Relaxed structures from a DFT study of Zn on Cd's site at the I2 stacking fault on (0001) in CdS (P63mc)

They can include metastable forms and reference structures, such as a clean host or a free molecule. Learned potentials proposed many of the starting structures, and made any amorphous part.

A guest at one site (Cd95S96Zn), relaxed in r2SCAN:
192
Lattice="12.4917 -7.2121 0 0 14.4242 0 -2.082 -1.202 27.0713" pbc="T T T"
Cd 10.411 3.605 0
Cd 8.327 7.214 0
S 6.247 -3.608 2.547
S 10.408 -3.606 2.548
S 0 0 2.542
S 4.164 0 2.545
S 8.328 0 2.545
S 2.081 3.606 2.545
S 6.246 3.607 2.546
S -0.001 7.214 2.547
S 4.164 7.212 2.545
S 2.081 10.817 2.548
S 10.412 3.606 2.55
S 8.329 7.214 2.55
Cd 10.414 -6.01 3.386
Cd 4.164 -2.405 3.382
Cd 8.326 -2.402 3.386
Cd 2.081 1.202 3.381
Cd 6.246 1.202 3.381
Cd 10.407 1.201 3.388
Cd -0.001 4.809 3.382
Cd 4.164 4.809 3.381
Cd 8.328 4.809 3.384
Cd 2.083 8.412 3.386
Cd 6.244 8.413 3.388
Cd 0.002 12.024 3.386
S 10.418 -6.012 5.938
S 4.164 -2.404 5.933
S 8.325 -2.397 5.938
S 2.083 1.203 5.931
S 6.244 1.203 5.931
S 10.402 1.2 5.939
S 0 4.808 5.933
S 4.164 4.806 5.931
S 8.327 4.807 5.934
S 2.087 8.408 5.938
S 6.24 8.408 5.939
S 0.003 12.028 5.938
Cd 6.245 -3.609 6.766
Cd 10.407 -3.604 6.766
Cd 0.01 0.005 6.791
Cd 4.164 0.001 6.77
Cd 8.318 0.005 6.791
Cd 2.083 3.605 6.77
Cd 6.244 3.605 6.771
Cd 10.413 3.608 6.766
Cd -0.003 7.213 6.766
Cd 4.163 7.2 6.791
Cd 8.331 7.213 6.766
Cd 2.082 10.815 6.766
S 6.245 -3.618 9.317
S 10.4 -3.6 9.316
S 0.029 0.016 9.345
S 4.164 -0.004 9.32
S 8.299 0.016 9.345
S 2.079 3.607 9.32
S 6.249 3.607 9.32
S 10.419 3.612 9.316
S -0.011 7.216 9.317
S 4.164 7.178 9.345
S 8.339 7.216 9.316
S 2.083 10.806 9.316
Cd 4.164 -2.411 10.144
Cd -0.006 4.811 10.144
Cd 8.334 4.811 10.144
Cd 10.419 -6.004 10.152
Cd 8.318 -2.399 10.152
Cd 2.112 1.219 10.197
Cd 6.215 1.219 10.197
Cd 10.4 1.208 10.152
Cd 4.164 4.772 10.197
Cd 2.081 8.402 10.152
Cd 6.247 8.402 10.152
Cd 0.01 12.025 10.152
S 10.439 -5.996 12.703
S 4.164 -2.409 12.693
S 8.3 -2.387 12.703
S 10.38 1.216 12.703
S -0.004 4.81 12.693
S 8.332 4.81 12.692
S 2.084 8.381 12.703
S 6.244 8.381 12.703
S 0.028 12.038 12.703
S 2.226 1.284 12.756
S 6.103 1.284 12.756
S 4.164 4.642 12.756
Cd 8.328 -4.809 13.522
Cd 2.11 -1.156 13.527
Cd 6.218 -1.156 13.527
Cd 10.402 -1.198 13.524
Cd 0.055 2.404 13.527
Zn 4.164 2.403 13.534
Cd 8.273 2.404 13.527
Cd 2.109 5.962 13.527
Cd 6.219 5.962 13.527
Cd 10.418 6.014 13.524
Cd 0 9.615 13.522
Cd 4.164 9.607 13.525
S 4.164 2.404 15.904
S 8.328 -4.808 16.073
S 2.082 -1.196 16.076
S 6.247 -1.197 16.076
S 10.412 -1.204 16.074
S 0.005 2.4 16.076
S 8.323 2.4 16.076
S 2.087 6.007 16.076
S 6.241 6.007 16.076
S 10.407 6.008 16.074
S 0 9.616 16.073
S 4.164 9.618 16.075
Cd 6.246 -3.603 16.91
Cd 10.413 -3.608 16.909
Cd -0.004 -0.003 16.915
Cd 4.164 0.035 16.869
Cd 8.332 -0.003 16.915
Cd 2.113 3.588 16.869
Cd 6.216 3.588 16.869
Cd 10.407 3.604 16.91
Cd 0.003 7.21 16.91
Cd 4.164 7.216 16.915
Cd 8.325 7.21 16.91
Cd 2.082 10.822 16.909
S 4.164 0.015 19.425
S 2.095 3.599 19.425
S 6.233 3.599 19.425
S 6.246 -3.604 19.46
S 10.412 -3.607 19.46
S -0.001 0 19.463
S 8.329 0 19.462
S 10.408 3.605 19.46
S 0.002 7.211 19.46
S 4.164 7.213 19.462
S 8.326 7.211 19.46
S 2.082 10.82 19.46
Cd 8.328 -4.808 20.295
Cd 2.092 -1.195 20.282
Cd 6.236 -1.195 20.282
Cd 10.411 -1.203 20.296
Cd 0.011 2.409 20.282
Cd 4.164 2.404 20.302
Cd 8.317 2.409 20.282
Cd 2.083 5.998 20.282
Cd 6.245 5.998 20.282
Cd 10.409 6.009 20.296
Cd 0 9.616 20.295
Cd 4.164 9.618 20.296
S 8.328 -4.808 22.845
S 2.086 -1.2 22.835
S 6.243 -1.2 22.835
S 10.409 -1.201 22.846
S 0.003 2.407 22.835
S 4.165 2.405 22.847
S 8.324 2.407 22.835
S 2.082 6.007 22.835
S 6.246 6.006 22.835
S 10.41 6.01 22.846
S 0 9.617 22.845
S 4.164 9.616 22.846
Cd 6.246 -3.603 23.678
Cd 10.412 -3.607 23.679
Cd 0.003 0.002 23.672
Cd 4.164 -0.001 23.682
Cd 8.325 0.003 23.674
Cd 2.081 3.607 23.682
Cd 6.248 3.607 23.684
Cd 10.407 3.604 23.678
Cd 0.003 7.211 23.678
Cd 4.164 7.209 23.674
Cd 8.325 7.211 23.678
Cd 2.082 10.821 23.679
S 6.246 -3.605 26.229
S 10.409 -3.606 26.23
S 0.001 0.001 26.224
S 4.164 0 26.231
S 8.328 0.002 26.226
S 2.082 3.607 26.231
S 6.247 3.607 26.234
S 10.409 3.605 26.229
S 0 7.212 26.229
S 4.165 7.212 26.226
S 8.326 7.213 26.229
S 2.082 10.818 26.23
Cd 4.164 -4.809 27.066
Cd 8.327 -4.808 27.068
Cd -2.082 -1.201 27.061
Cd 2.081 -1.202 27.066
Cd 6.247 -1.201 27.066
Cd -0.001 2.403 27.066
Cd 4.164 2.405 27.067
Cd -2.083 6.011 27.066
Cd 2.083 6.012 27.066
Cd 0 9.616 27.068

A guest at one site (Cd95S96Zn), relaxed in r2SCAN:
192
Lattice="12.4917 -7.2121 0 0 14.4242 0 -2.082 -1.202 27.0713" pbc="T T T"
Cd 6.245 -3.606 0.004
Cd 10.411 -3.608 0.007
Cd 8.328 0.001 0.004
Cd 6.245 3.605 0.008
Cd 10.412 3.606 0.004
Cd 0 7.211 0.004
Cd 4.165 7.211 0.004
Cd 8.329 7.214 0.004
Cd 2.082 10.82 0.007
S -0.003 -0.002 2.54
S 4.167 -0.002 2.541
S 2.083 3.609 2.541
S 6.242 -3.605 2.555
S 10.413 -3.608 2.559
S 8.325 0.003 2.555
S 6.243 3.604 2.56
S 10.415 3.607 2.555
S -0.001 7.208 2.555
S 4.166 7.208 2.555
S 8.332 7.216 2.555
S 2.082 10.822 2.558
Cd 10.417 -6.013 3.399
Cd 4.163 -2.397 3.399
Cd 8.328 -2.404 3.384
Cd 2.082 1.202 3.359
Cd 6.24 1.199 3.399
Cd 10.41 1.202 3.39
Cd 0.006 4.803 3.399
Cd 4.158 4.804 3.399
Cd 8.329 4.809 3.384
Cd 2.082 8.413 3.384
Cd 6.246 8.414 3.39
Cd 0.002 12.028 3.399
S 8.33 -2.405 5.934
S 2.082 1.202 5.904
S 10.41 1.202 5.942
S 8.327 4.807 5.934
S 2.082 8.416 5.934
S 6.246 8.414 5.942
S 10.428 -6.02 5.951
S 4.164 -2.384 5.951
S 6.229 1.192 5.951
S 0.018 4.798 5.951
S 4.147 4.798 5.951
S 0 12.04 5.951
Cd 6.245 -3.602 6.771
Cd 10.413 -3.608 6.764
Cd 0.03 0.017 6.813
Cd 4.135 0.017 6.812
Cd 8.324 -0.001 6.772
Cd 2.082 3.572 6.812
Cd 6.244 3.604 6.764
Cd 10.412 3.61 6.771
Cd 0.003 7.208 6.771
Cd 4.162 7.209 6.772
Cd 8.333 7.212 6.771
Cd 2.082 10.822 6.764
S 6.221 -3.587 9.321
S 10.407 -3.604 9.313
S 8.299 0.012 9.321
S 6.25 3.608 9.313
S 10.436 3.625 9.321
S 0.004 7.18 9.321
S 4.161 7.181 9.321
S 8.358 7.225 9.321
S 2.082 10.814 9.313
S 0.145 0.084 9.37
S 4.019 0.084 9.369
S 2.082 3.439 9.369
Cd 10.465 -6.011 10.139
Cd 4.138 -2.356 10.139
Cd 8.323 -2.401 10.142
Zn 2.082 1.202 10.149
Cd 6.192 1.201 10.138
Cd 10.41 1.202 10.133
Cd 0.029 4.761 10.139
Cd 4.136 4.761 10.138
Cd 8.334 4.811 10.143
Cd 2.082 8.407 10.142
Cd 6.246 8.414 10.133
Cd 0.027 12.068 10.139
S 2.082 1.202 12.517
S 10.415 -6.015 12.688
S 4.166 -2.397 12.688
S 8.332 -2.406 12.692
S 6.241 1.197 12.688
S 10.41 1.202 12.685
S 0.008 4.806 12.688
S 4.157 4.806 12.688
S 8.325 4.806 12.692
S 2.082 8.418 12.692
S 6.246 8.414 12.685
S -0.001 12.027 12.688
Cd 8.332 -4.813 13.522
Cd 2.083 -1.168 13.479
Cd 6.251 -1.204 13.529
Cd 10.416 -1.203 13.521
Cd 0.03 2.387 13.479
Cd 4.135 2.387 13.479
Cd 8.324 2.399 13.521
Cd 2.083 6.015 13.529
Cd 6.24 6.009 13.521
Cd 10.406 6.008 13.53
Cd -0.002 9.622 13.522
Cd 4.166 9.622 13.521
S 2.082 -1.187 16.036
S 0.014 2.396 16.036
S 4.151 2.396 16.036
S 8.332 -4.812 16.073
S 6.248 -1.203 16.078
S 10.415 -1.204 16.072
S 8.324 2.4 16.072
S 2.082 6.012 16.078
S 6.241 6.009 16.072
S 10.408 6.009 16.079
S -0.001 9.621 16.073
S 4.165 9.621 16.072
Cd 6.251 -3.608 16.913
Cd 10.426 -3.615 16.894
Cd 0.003 0.001 16.903
Cd 4.162 0.001 16.904
Cd 8.332 -0.004 16.914
Cd 2.082 3.603 16.904
Cd 6.231 3.597 16.893
Cd 10.405 3.604 16.914
Cd 0.001 7.217 16.913
Cd 4.163 7.217 16.914
Cd 8.324 7.208 16.914
Cd 2.082 10.836 16.894
S 10.415 -3.608 19.448
S 6.242 3.603 19.448
S 2.083 10.823 19.448
S 6.247 -3.606 19.463
S 0.002 0.001 19.454
S 4.164 0.001 19.454
S 8.329 -0.001 19.464
S 2.083 3.605 19.454
S 10.408 3.605 19.464
S 0.001 7.213 19.463
S 4.164 7.214 19.464
S 8.326 7.211 19.464
Cd 8.332 -4.807 20.293
Cd 2.083 -1.201 20.296
Cd 6.245 -1.202 20.296
Cd 10.412 -1.206 20.295
Cd 0.002 2.404 20.296
Cd 4.164 2.404 20.296
Cd 8.323 2.405 20.295
Cd 2.082 6.008 20.295
Cd 6.244 6.005 20.295
Cd 10.412 6.011 20.294
Cd 0.004 9.619 20.293
Cd 4.161 9.62 20.295
S 8.328 -4.807 22.845
S 2.083 -1.202 22.846
S 6.246 -1.203 22.847
S 10.411 -1.202 22.847
S 0.001 2.405 22.846
S 4.165 2.404 22.845
S 8.325 2.404 22.847
S 2.082 6.01 22.847
S 6.245 6.007 22.847
S 10.41 6.01 22.845
S 0.002 9.615 22.845
S 4.165 9.616 22.847
Cd 6.247 -3.606 23.687
Cd 10.409 -3.606 23.684
Cd 0.001 0 23.681
Cd 4.165 0.001 23.683
Cd 8.328 0 23.685
Cd 2.084 3.606 23.683
Cd 6.245 3.605 23.691
Cd 10.41 3.604 23.679
Cd 0 7.212 23.687
Cd 4.164 7.212 23.685
Cd 8.327 7.213 23.679
Cd 2.082 10.817 23.684
S 6.247 -3.607 26.239
S 10.408 -3.606 26.234
S 0 0 26.232
S 4.166 0.002 26.233
S 8.328 0 26.237
S 2.085 3.607 26.233
S 6.246 3.605 26.242
S 10.411 3.603 26.231
S 0 7.213 26.239
S 4.164 7.212 26.237
S 8.326 7.214 26.231
S 2.082 10.815 26.234
Cd 2.085 -1.203 27.063
Cd 0.001 2.406 27.063
Cd 10.407 6.008 27.061

A guest at one site (Cd95S96Zn), relaxed in r2SCAN:
192
Lattice="12.4917 -7.2121 0 0 14.4242 0 -2.082 -1.202 27.0713" pbc="T T T"
S 6.246 -3.606 2.54
S 10.413 -3.607 2.538
S 0.002 -0.001 2.546
S 4.166 0 2.545
S 8.329 0 2.543
S 2.085 3.605 2.545
S 6.248 3.605 2.537
S 10.414 3.606 2.541
S 0.002 7.21 2.54
S 4.167 7.21 2.544
S 8.331 7.213 2.541
S 2.084 10.819 2.538
Cd 10.412 -6.009 3.382
Cd 4.165 -2.405 3.379
Cd 8.33 -2.406 3.376
Cd 2.084 1.202 3.383
Cd 6.248 1.204 3.381
Cd 10.414 1.202 3.377
Cd 0.001 4.807 3.379
Cd 4.168 4.806 3.381
Cd 8.33 4.808 3.374
Cd 2.083 8.414 3.376
Cd 6.249 8.415 3.378
Cd 0.003 12.019 3.382
S 10.409 -6.009 5.932
S 4.162 -2.403 5.93
S 8.326 -2.407 5.928
S 2.082 1.202 5.933
S 6.244 1.205 5.932
S 10.413 1.202 5.929
S -0.001 4.806 5.93
S 4.166 4.805 5.932
S 8.329 4.809 5.926
S 2.078 8.415 5.928
S 6.247 8.417 5.93
S 0 12.019 5.933
Cd 6.242 -3.603 6.772
Cd 10.409 -3.605 6.771
Cd -0.001 0 6.768
Cd 4.164 -0.001 6.77
Cd 8.328 -0.001 6.757
Cd 2.081 3.607 6.77
Cd 6.251 3.609 6.773
Cd 10.408 3.606 6.769
Cd 0 7.208 6.771
Cd 4.163 7.213 6.757
Cd 8.327 7.211 6.769
Cd 2.082 10.818 6.771
S 6.231 -3.598 9.323
S 10.406 -3.605 9.322
S -0.003 0 9.319
S 4.163 0.002 9.322
S 8.326 0 9.308
S 2.081 3.607 9.321
S 6.257 3.614 9.324
S 10.408 3.605 9.32
S -0.002 7.198 9.323
S 4.162 7.213 9.308
S 8.324 7.213 9.32
S 2.079 10.817 9.322
Cd 8.321 -2.402 10.147
Cd 6.248 1.205 10.146
Cd 10.408 1.197 10.146
Cd 4.167 4.811 10.146
Cd 2.079 8.409 10.147
Cd 6.239 8.418 10.146
Cd 10.407 -6.01 10.155
Cd 4.151 -2.397 10.175
Cd 2.079 1.202 10.154
Cd -0.002 4.796 10.174
Cd 8.337 4.815 10.175
Cd -0.003 12.021 10.154
S 10.402 -6.007 12.706
S 4.131 -2.387 12.73
S 8.312 -2.397 12.698
S 2.082 1.204 12.705
S 6.254 1.21 12.697
S 10.407 1.189 12.697
S -0.004 4.775 12.729
S 4.172 4.815 12.697
S 8.353 4.825 12.73
S 2.078 8.401 12.697
S 6.231 8.422 12.697
S -0.004 12.016 12.705
Cd 8.316 -4.803 13.528
Cd 6.232 -1.194 13.54
Cd 10.405 -1.214 13.539
Cd 4.168 2.409 13.525
Cd 8.336 2.41 13.54
Cd 2.08 5.998 13.539
Cd 6.252 6.018 13.539
Cd -0.004 9.607 13.527
Cd 4.149 9.622 13.54
Cd 2.047 -1.185 13.586
Cd -0.003 2.369 13.584
Cd 10.437 6.029 13.585
S 8.317 -4.802 16.076
S 6.212 -1.184 16.09
S 10.409 -1.237 16.09
S 1.936 -1.118 16.144
S -0.002 2.24 16.143
S 4.17 2.41 16.074
S 8.356 2.423 16.09
S 2.079 5.976 16.089
S 6.274 6.028 16.09
S 10.551 6.094 16.144
S -0.002 9.607 16.075
S 4.131 9.636 16.09
Cd 10.43 -3.657 16.916
Cd 6.232 -3.599 16.913
Zn -0.002 0.002 16.923
Cd 4.107 0.008 16.916
Cd 8.326 0 16.908
Cd 2.058 3.556 16.914
Cd 6.255 3.613 16.912
Cd 10.44 3.652 16.915
Cd -0.002 7.2 16.912
Cd 4.162 7.213 16.908
Cd 8.381 7.218 16.914
Cd 2.046 10.864 16.916
S 0.002 0 19.293
S 6.246 -3.606 19.461
S 10.413 -3.611 19.463
S 4.162 0.001 19.463
S 8.33 -0.001 19.459
S 2.083 3.601 19.462
S 6.249 3.606 19.461
S 10.415 3.609 19.462
S 0.002 7.21 19.46
S 4.166 7.212 19.459
S 8.334 7.213 19.462
S 2.08 10.822 19.463
Cd 8.328 -4.808 20.295
Cd 2.054 -1.184 20.254
Cd 6.246 -1.202 20.293
Cd 10.412 -1.204 20.294
Cd 0.002 2.369 20.253
Cd 4.168 2.405 20.296
Cd 8.332 2.405 20.292
Cd 2.084 6.007 20.292
Cd 6.25 6.011 20.292
Cd 10.442 6.027 20.252
Cd 0.002 9.613 20.295
Cd 4.163 9.617 20.293
S 8.331 -4.809 22.843
S 2.074 -1.196 22.809
S 6.249 -1.203 22.843
S 10.414 -1.204 22.843
S 0.005 2.389 22.809
S 4.169 2.403 22.845
S 8.333 2.404 22.842
S 2.086 6.007 22.842
S 6.252 6.01 22.842
S 10.427 6.017 22.808
S 0.004 9.614 22.844
S 4.167 9.616 22.843
Cd 6.25 -3.607 23.679
Cd 10.423 -3.614 23.664
Cd 0.004 -0.001 23.686
Cd 4.158 -0.006 23.665
Cd 8.332 -0.001 23.678
Cd 2.077 3.599 23.665
Cd 6.251 3.606 23.679
Cd 10.415 3.617 23.663
Cd 0.005 7.21 23.68
Cd 4.168 7.211 23.678
Cd 8.343 7.206 23.664
Cd 2.085 10.829 23.665
S 6.251 -3.607 26.229
S 10.417 -3.61 26.217
S 0.004 -0.001 26.23
S 4.165 -0.003 26.218
S 8.331 -0.001 26.229
S 2.082 3.604 26.218
S 6.25 3.605 26.229
S 10.414 3.61 26.217
S 0.005 7.212 26.23
S 4.168 7.211 26.228
S 8.336 7.209 26.217
S 2.086 10.822 26.218
Cd 4.165 -4.807 27.059
Cd 8.335 -4.812 27.056
Cd -2.079 -1.204 27.068
Cd 2.087 -1.203 27.067
Cd 6.247 -1.201 27.063
Cd 0.004 2.404 27.067
Cd 4.164 2.401 27.056
Cd 8.335 2.405 27.06
Cd -2.078 6.005 27.059
Cd 2.086 6.006 27.063
Cd 6.253 6.011 27.06
Cd 0.004 9.62 27.056

A guest at one site (Cd95S96Zn), relaxed in r2SCAN:
192
Lattice="12.4917 -7.2121 0 0 14.4242 0 -2.082 -1.202 27.0713" pbc="T T T"
S 6.245 -3.605 2.538
S 10.41 -3.606 2.538
S 0.013 0.007 2.505
S 4.152 0.007 2.505
S 8.327 0.001 2.537
S 2.083 3.591 2.505
S 6.247 3.606 2.538
S 10.412 3.607 2.538
S 0.001 7.21 2.538
S 4.164 7.21 2.537
S 8.33 7.213 2.538
S 2.083 10.818 2.538
Cd 10.421 -6.014 3.36
Cd 4.163 -2.393 3.36
Cd 8.328 -2.403 3.373
Cd 2.083 1.202 3.382
Cd 6.236 1.198 3.36
Cd 10.41 1.202 3.373
Cd 0.01 4.801 3.36
Cd 4.156 4.801 3.36
Cd 8.329 4.808 3.373
Cd 2.083 8.414 3.373
Cd 6.246 8.414 3.373
Cd 0.002 12.031 3.36
S 10.413 -6.012 5.913
S 4.165 -2.4 5.913
S 8.329 -2.403 5.923
S 2.083 1.202 5.926
S 6.243 1.2 5.913
S 10.41 1.202 5.923
S 0.004 4.807 5.913
S 4.161 4.807 5.913
S 8.327 4.808 5.923
S 2.083 8.415 5.923
S 6.246 8.414 5.923
S 0 12.024 5.913
Cd 6.244 -3.604 6.755
Cd 10.413 -3.607 6.752
Cd -0.001 -0.001 6.761
Cd 4.166 -0.001 6.761
Cd 8.325 0.002 6.758
Cd 2.083 3.608 6.761
Cd 6.242 3.604 6.752
Cd 10.413 3.607 6.755
Cd 0.001 7.21 6.755
Cd 4.164 7.209 6.758
Cd 8.331 7.214 6.755
Cd 2.083 10.822 6.752
S 6.247 -3.606 9.307
S 10.411 -3.605 9.304
S 0 0 9.31
S 4.166 0 9.311
S 8.327 0.001 9.31
S 2.083 3.608 9.311
S 6.244 3.605 9.304
S 10.41 3.606 9.307
S 0 7.213 9.307
S 4.165 7.211 9.31
S 8.328 7.213 9.307
S 2.083 10.818 9.304
Cd 10.409 -6.008 10.142
Cd 4.165 -2.406 10.143
Cd 8.329 -2.404 10.144
Cd 2.083 1.203 10.143
Cd 6.247 1.204 10.148
Cd 10.41 1.202 10.145
Cd -0.001 4.81 10.143
Cd 4.166 4.808 10.149
Cd 8.326 4.807 10.139
Cd 2.082 8.415 10.144
Cd 6.247 8.415 10.145
Cd 0.001 12.018 10.142
S 10.409 -6.009 12.693
S 4.167 -2.406 12.694
S 8.327 -2.405 12.697
S 2.084 1.203 12.695
S 6.246 1.204 12.7
S 10.412 1.202 12.698
S 0 4.812 12.694
S 4.166 4.807 12.701
S 8.325 4.807 12.691
S 2.081 8.414 12.697
S 6.247 8.416 12.698
S 0.001 12.019 12.693
Cd 8.329 -4.808 13.542
Cd 2.084 -1.203 13.527
Cd 6.246 -1.201 13.538
Cd 10.408 -1.203 13.538
Cd 0 2.407 13.527
Cd 4.163 2.403 13.543
Cd 8.33 2.405 13.538
Cd 2.083 6.01 13.538
Cd 6.248 6.012 13.538
Cd 10.408 6.009 13.525
Cd 0.001 9.617 13.542
Cd 4.163 9.615 13.538
S 8.331 -4.81 16.094
S 2.085 -1.203 16.077
S 6.243 -1.199 16.09
S 10.408 -1.206 16.091
S 0 2.407 16.077
S 4.161 2.402 16.096
S 8.333 2.405 16.091
S 2.083 6.006 16.09
S 6.249 6.014 16.091
S 10.408 6.009 16.075
S 0 9.62 16.095
S 4.16 9.617 16.091
Cd 6.245 -3.605 16.923
Cd 10.416 -3.61 16.938
Cd 0 0 16.9
Cd 4.157 -0.003 16.938
Cd 8.328 0 16.929
Cd 2.076 3.602 16.938
Cd 6.247 3.607 16.923
Cd 10.411 3.614 16.938
Cd 0 7.211 16.923
Cd 4.164 7.212 16.929
Cd 8.335 7.209 16.937
Cd 2.082 10.825 16.938
S 0 0 19.445
S 6.247 -3.607 19.473
S 10.428 -3.616 19.49
S 4.147 -0.011 19.49
S 8.328 0 19.481
S 2.065 3.596 19.49
S 6.246 3.606 19.473
S 10.41 3.627 19.489
S 0.001 7.213 19.473
S 4.165 7.212 19.481
S 8.346 7.202 19.489
S 2.083 10.838 19.49
Cd 8.331 -4.81 20.299
Cd 6.242 -1.202 20.311
Cd 10.412 -1.206 20.311
Cd 4.162 2.403 20.299
Cd 8.331 2.408 20.311
Cd 2.08 6.006 20.311
Cd 6.251 6.01 20.311
Cd 0 9.619 20.299
Cd 4.162 9.62 20.311
Cd 2.053 -1.185 20.352
Cd 0.001 2.37 20.352
Cd 10.439 6.027 20.353
S 8.322 -4.804 22.847
S 4.171 2.408 22.847
S 0.001 9.609 22.847
S 6.216 -1.188 22.86
S 10.413 -1.236 22.86
S 1.938 -1.119 22.909
S 0.001 2.237 22.909
S 8.356 2.423 22.86
S 2.08 5.976 22.86
S 6.277 6.024 22.86
S 10.555 6.093 22.91
S 4.137 9.635 22.86
Cd 10.435 -3.655 23.679
Cd 6.239 -3.602 23.681
Zn 0.001 0 23.689
Cd 4.109 0.004 23.679
Cd 8.328 0 23.674
Cd 2.058 3.556 23.679
Cd 6.254 3.61 23.681
Cd 10.441 3.652 23.679
Cd 0.001 7.203 23.681
Cd 4.165 7.212 23.674
Cd 8.383 7.216 23.679
Cd 2.052 10.864 23.68
S 0 0 26.059
S 6.246 -3.606 26.229
S 10.413 -3.611 26.227
S 4.16 0 26.227
S 8.329 0 26.225
S 2.08 3.602 26.227
S 6.247 3.606 26.229
S 10.413 3.61 26.228
S 0.001 7.211 26.229
S 4.165 7.212 26.225
S 8.334 7.212 26.228
S 2.08 10.822 26.228
Cd -2.051 -1.184 27.021
Cd 2.052 -1.184 27.02
Cd 0.001 2.369 27.021
Cd 4.162 -4.807 27.059
Cd 8.328 -4.808 27.06
Cd 6.244 -1.2 27.059
Cd 4.165 2.404 27.06
Cd 8.331 2.405 27.059
Cd -2.081 6.007 27.059
Cd 2.083 6.007 27.059
Cd 6.249 6.012 27.059
Cd 0.001 9.616 27.06
